Crystal record: SrCaPCl (P4/mmm)

SrCaPCl was modelled from SrCaPBr (Pmm2; itself a randomly generated crystal) by replacing Br by Cl.

Structure relaxed by PBEsol in the program VASP. Also run on that structure: the hybrid HSE06 (VASP) and rSCAN (Quantum ESPRESSO). Relaxed separately: the machine-learned potential PET-MAD-S 1.6.

Computing times, on virtual CPUs of a shared server
Method | k-points | One run
PBEsol (VASP) | 6×8×8 | not given
rSCAN (Quantum ESPRESSO) | 6×8×8 | 4.3 min on 2 CPUs
HSE06 (VASP) | 4×5×5 | not given
PET-MAD-S 1.6 | n/a | under 1 s on 1 CPU
One run is the wall time to compute the 4-atom cell from scratch, at fixed geometry with those k-points, plus any analysis of its bands, orbitals and charges, which differs between methods.

The formation energy's elemental references include orthorhombic P.

The crystal is tetragonal (P4/mmm). Its primitive cell in fractional coordinates:
a, b, c = 5.702, 4.285, 4.285 Å; α, β, γ = 90°, 90°, 90°
P 0 0.5 0.8091
Ca 0.5 0.5 0.8091
Cl 0.5 0 0.309
Sr 0 0 0.309

Sr has 2 Cl at 2.85 and 4 P at 3.03 Å; Ca has 4 Cl at 3.03 and 2 P at 2.85 Å.

Band gap (eV): PBEsol gives 0.00, HSE06 gives 0.78, rSCAN gives 0.34
Formation energy (eV/atom): PBEsol gives −1.611, PET-MAD-S 1.6 gives −1.850
Volume per atom (Å³): PBEsol gives 26.17, PET-MAD-S 1.6 gives 27.20
Bulk modulus (GPa): PBEsol gives 44, PET-MAD-S 1.6 gives 44
Harmonic-mean electron mass (m_e): rSCAN gives 0.212
Harmonic-mean hole mass (m_e): rSCAN gives 0.21
Shear modulus (GPa): PBEsol gives 30, PET-MAD-S 1.6 gives 33
Highest TO phonon at Γ (cm⁻¹): PBEsol gives 251, PET-MAD-S 1.6 gives 257

It has no band gap in PBEsol.

At 0 K, PBEsol finds no imaginary vibration at the zone centre.